Relaxed structures from a DFT study of AlH3(N(CH3)3) adsorbed on Al/Ni-terminated NiAl(110) precovered with 1.2 iPr-amd per nm²

They can include metastable forms and reference structures, such as a clean host or a free molecule. Learned potentials proposed many of the starting structures, and made any amorphous part.

A slab (Al57C19H46N5Ni56), relaxed in rev-vdW-DF2 with the first 56 atoms held:
183
Lattice="14.112 0 0 -4.704 11.6418 0 0 0 30" pbc="T T F"
Ni 0 0 6
Ni 7.056 0 6
Al 4.704 0.832 6
Al 11.76 0.832 6
Ni 2.352 1.663 6
Ni 9.408 1.663 6
Al 0 2.495 6
Al 7.056 2.495 6
Ni 4.704 3.326 6
Ni 11.76 3.326 6
Al 2.352 4.158 6
Al 9.408 4.158 6
Ni 0 4.989 6
Ni 7.056 4.989 6
Al -2.352 5.821 6
Al 4.704 5.821 6
Ni 2.352 6.652 6
Ni 9.408 6.652 6
Al 0 7.484 6
Al 7.056 7.484 6
Ni -2.352 8.316 6
Ni 4.704 8.316 6
Al 2.352 9.147 6
Al 9.408 9.147 6
Ni 0 9.979 6
Ni 7.056 9.979 6
Al -2.352 10.81 6
Al 4.704 10.81 6
Ni 3.528 0 8.037
Ni 10.584 0 8.037
Al 1.176 0.832 8.037
Al 8.232 0.832 8.037
Ni 5.88 1.663 8.037
Ni 12.936 1.663 8.037
Al 3.528 2.495 8.037
Al 10.584 2.495 8.037
Ni 1.176 3.326 8.037
Ni 8.232 3.326 8.037
Al -1.176 4.158 8.037
Al 5.88 4.158 8.037
Ni 3.528 4.989 8.037
Ni 10.584 4.989 8.037
Al 1.176 5.821 8.037
Al 8.232 5.821 8.037
Ni -1.176 6.652 8.037
Ni 5.88 6.652 8.037
Al 3.528 7.484 8.037
Al 10.584 7.484 8.037
Ni 1.176 8.316 8.037
Ni 8.232 8.316 8.037
Al -1.176 9.147 8.037
Al 5.88 9.147 8.037
Ni -3.528 9.979 8.037
Ni 3.528 9.979 8.037
Al 1.176 10.81 8.037
Al 8.232 10.81 8.037
Ni -0.001 4.999 10.007
Ni 7.054 4.996 10.01
Al -2.339 5.829 10.048
Al 4.717 5.828 10.048
Ni 2.36 6.657 10.029
Ni 9.415 6.655 10.028
Ni -2.359 8.314 10.028
Ni 4.697 8.312 10.028
Al 2.339 9.142 10.048
Al 9.395 9.14 10.047
Ni 0 9.971 10.01
Ni 7.056 9.969 10.008
Ni 0.024 0.008 10.075
Ni 7.079 0.009 10.074
Al 4.71 0.834 10.055
Al 11.764 0.832 10.053
Al -0.005 2.494 10.054
Al 7.049 2.493 10.056
Ni 4.68 3.318 10.075
Ni 11.736 3.319 10.075
Al 2.355 4.157 10.071
Al 9.408 4.156 10.073
Al -0.001 7.485 10.064
Al 7.055 7.483 10.065
Al -2.352 10.814 10.074
Al 4.701 10.811 10.069
Ni 2.354 1.665 10.193
Ni 9.406 1.663 10.191
Ni 1.139 3.34 11.943
Ni 8.19 3.334 11.949
Ni 5.914 11.626 11.942
Ni 5.878 1.662 11.991
Ni 12.934 1.662 11.979
Ni 3.57 5.023 11.955
Ni 10.625 5.022 11.954
Ni -1.175 6.659 11.987
Ni 5.881 6.657 11.989
Ni 1.175 8.312 11.987
Ni 8.231 8.309 11.986
Ni -3.568 9.945 11.953
Ni 3.489 9.95 11.954
Ni -1.135 11.636 11.95
Al -1.153 4.163 12.148
Al 1.157 10.807 12.15
Al 8.208 10.803 12.148
Al 5.899 4.161 12.155
Al 1.177 5.826 12.152
Al 8.235 5.821 12.158
Al 3.528 7.487 12.185
Al 10.585 7.484 12.187
Al -1.179 9.147 12.16
Al 5.878 9.144 12.159
Al 1.183 0.832 12.407
Al 8.243 0.845 12.43
Al 3.517 2.482 12.433
Al 10.576 2.489 12.408
H 3.677 4.543 14.047
H 10.866 4.464 14.092
H -3.806 10.508 14.109
H 3.283 10.477 14.076
N 8.775 0.698 14.339
N 1.627 0.758 14.325
N 10.12 2.58 14.322
N 2.944 2.659 14.329
C 3.412 3.925 14.945
C 9.506 1.599 15.003
C 2.226 1.75 15.001
C 10.611 3.819 14.97
C 3.554 11.099 14.966
C -3.559 11.161 14.983
H 6.232 0.24 15.091
H 13.217 0.253 15.148
H 12.647 3.075 15.138
H 5.464 3.22 15.103
H 1.394 4.717 15.143
H 8.621 4.67 15.101
H -1.563 10.327 15.114
H 5.54 10.241 15.199
C 11.93 3.664 15.734
C 4.729 3.772 15.71
C 9.54 4.627 15.708
C 2.36 4.768 15.67
H 2.687 5.82 15.658
H 4.204 9.19 15.716
C 4.568 10.23 15.716
C -2.478 10.372 15.726
C 2.235 11.311 15.715
C 9.231 11.309 15.746
H 9.903 5.658 15.846
H -1.741 4.66 15.906
H 5.145 4.77 15.926
H -2.831 9.34 15.881
H 1.779 10.334 15.941
H 8.796 10.31 15.913
C 9.706 1.477 16.495
C 2.02 1.884 16.49
H -0.063 0.154 16.726
H 7.066 0.212 16.664
H 10.612 0.88 16.686
H 1.119 2.489 16.678
H 4.612 3.239 16.667
H 11.81 3.177 16.712
H 9.279 4.233 16.701
H 2.202 4.48 16.718
H -2.214 10.782 16.711
H 4.721 10.528 16.762
H 1.862 0.916 16.965
H 8.863 0.986 16.986
H 2.865 2.376 16.979
H 9.859 2.449 16.965
H -0.019 3.794 18.833
H -0.109 1.166 19.627
Al -0.809 2.618 19.596
H 11.694 2.656 19.554
H -0.639 5.261 21.041
H 1.418 3.997 21.115
N -0.495 3.216 21.55
H 11.939 4.499 21.542
H 1.4 2.287 21.629
C -1.096 4.555 21.745
C 0.962 3.277 21.806
H 11.909 2.19 22.247
H 13.427 1.252 22.297
C 12.983 2.241 22.464
H 1.158 3.588 22.847
H -0.932 4.905 22.778
H -0.978 2.542 23.515

A slab (Al57C19H46N5Ni56), relaxed in rev-vdW-DF2 with the first 56 atoms held:
183
Lattice="14.112 0 0 -4.704 11.6418 0 0 0 30" pbc="T T F"
Ni 0 0 6
Ni 7.056 0 6
Al 4.704 0.832 6
Al 11.76 0.832 6
Ni 2.352 1.663 6
Ni 9.408 1.663 6
Al 0 2.495 6
Al 7.056 2.495 6
Ni 4.704 3.326 6
Ni 11.76 3.326 6
Al 2.352 4.158 6
Al 9.408 4.158 6
Ni 0 4.989 6
Ni 7.056 4.989 6
Al -2.352 5.821 6
Al 4.704 5.821 6
Ni 2.352 6.652 6
Ni 9.408 6.652 6
Al 0 7.484 6
Al 7.056 7.484 6
Ni -2.352 8.316 6
Ni 4.704 8.316 6
Al 2.352 9.147 6
Al 9.408 9.147 6
Ni 0 9.979 6
Ni 7.056 9.979 6
Al -2.352 10.81 6
Al 4.704 10.81 6
Ni 3.528 0 8.037
Ni 10.584 0 8.037
Al 1.176 0.832 8.037
Al 8.232 0.832 8.037
Ni 5.88 1.663 8.037
Ni 12.936 1.663 8.037
Al 3.528 2.495 8.037
Al 10.584 2.495 8.037
Ni 1.176 3.326 8.037
Ni 8.232 3.326 8.037
Al -1.176 4.158 8.037
Al 5.88 4.158 8.037
Ni 3.528 4.989 8.037
Ni 10.584 4.989 8.037
Al 1.176 5.821 8.037
Al 8.232 5.821 8.037
Ni -1.176 6.652 8.037
Ni 5.88 6.652 8.037
Al 3.528 7.484 8.037
Al 10.584 7.484 8.037
Ni 1.176 8.316 8.037
Ni 8.232 8.316 8.037
Al -1.176 9.147 8.037
Al 5.88 9.147 8.037
Ni -3.528 9.979 8.037
Ni 3.528 9.979 8.037
Al 1.176 10.81 8.037
Al 8.232 10.81 8.037
Ni 0 4.999 10.009
Ni 7.054 4.998 10.009
Al -2.339 5.828 10.047
Al 4.716 5.827 10.049
Ni 2.359 6.656 10.029
Ni 9.415 6.655 10.028
Ni -2.359 8.313 10.028
Ni 4.696 8.311 10.029
Al 2.339 9.14 10.048
Al 9.395 9.141 10.048
Ni 0.001 9.971 10.009
Ni 7.056 9.97 10.008
Ni 0.024 0.009 10.075
Ni 7.079 0.008 10.076
Al 4.71 0.834 10.056
Al 11.765 0.833 10.054
Al -0.004 2.494 10.055
Al 7.049 2.493 10.056
Ni 4.68 3.318 10.074
Ni 11.737 3.319 10.076
Al 2.355 4.157 10.07
Al 9.409 4.155 10.074
Al 0 7.485 10.065
Al 7.056 7.484 10.064
Al -2.353 10.814 10.073
Al 4.701 10.81 10.07
Ni 2.354 1.665 10.193
Ni 9.406 1.662 10.19
Ni 1.144 3.341 11.944
Ni 8.19 3.334 11.95
Ni -1.137 11.636 11.95
Ni 5.914 11.627 11.942
Ni 5.878 1.663 11.989
Ni 12.938 1.664 11.982
Ni 3.565 5.018 11.957
Ni 10.626 5.024 11.954
Ni -1.176 6.659 11.987
Ni 5.88 6.657 11.987
Ni 1.174 8.311 11.989
Ni 8.231 8.31 11.987
Ni -3.569 9.948 11.954
Ni 3.488 9.946 11.955
Al 1.154 10.806 12.149
Al 8.209 10.806 12.149
Al -1.152 4.164 12.15
Al 5.898 4.162 12.151
Al 1.178 5.824 12.161
Al 8.234 5.823 12.154
Al 3.527 7.482 12.185
Al 10.583 7.485 12.186
Al -1.18 9.147 12.156
Al 5.878 9.143 12.156
Al 1.186 0.841 12.418
Al 8.239 0.842 12.423
Al 3.518 2.486 12.439
Al 10.576 2.488 12.406
H 3.772 4.493 14.102
H 10.832 4.476 14.081
H -3.79 10.496 14.084
H 3.306 10.461 14.071
N 1.661 0.735 14.329
N 8.765 0.697 14.334
N 10.096 2.59 14.317
N 3.001 2.62 14.353
C 9.481 1.61 14.999
C 2.283 1.707 15.016
C 10.571 3.838 14.962
C 3.511 3.86 14.987
C -3.525 11.129 14.968
C 3.566 11.089 14.961
H 6.229 0.188 15.085
H 5.544 3.095 15.095
H 8.567 4.658 15.07
H -1.527 10.293 15.077
H 13.252 0.217 15.158
H 12.613 3.116 15.157
H 1.526 4.718 15.216
H 5.564 10.254 15.176
C 4.836 3.655 15.728
C 11.882 3.699 15.742
C 9.485 4.645 15.679
C 2.489 4.709 15.749
H 4.246 9.2 15.733
C 4.6 10.244 15.709
C -2.447 10.31 15.683
C 2.243 11.273 15.709
C 9.274 11.274 15.746
H 2.856 5.748 15.786
H 9.829 5.685 15.793
H -2.8 9.272 15.791
H -1.803 4.7 15.916
H 1.807 10.285 15.929
H 8.844 10.274 15.919
H 5.287 4.636 15.952
C 9.662 1.505 16.495
C 2.107 1.805 16.513
H -0.009 0.121 16.723
H 7.058 0.173 16.661
H 10.586 0.942 16.704
H 1.192 2.378 16.731
H 4.723 3.104 16.675
H 11.758 3.211 16.72
H 9.229 4.273 16.681
H 4.768 10.564 16.746
H -2.19 10.675 16.688
H 2.316 4.375 16.781
H 1.986 0.822 16.968
H 8.828 0.99 16.976
H 2.945 2.303 17.004
H 9.771 2.487 16.954
H 4.144 4.981 18.513
H 4.906 6.575 18.83
H 1.971 5.842 19.12
C 4.615 5.609 19.278
H 2.689 7.459 19.43
H 5.508 5.098 19.661
H 2.533 3.272 19.912
C 2.438 6.482 19.879
N 3.66 5.819 20.391
H 1.733 6.628 20.707
H 4.573 7.641 21.027
Al 3.156 3.992 21.217
C 4.287 6.659 21.439
H 4.608 3.486 21.69
H 5.178 6.148 21.823
H 3.575 6.8 22.261
H 2.123 4.468 22.352
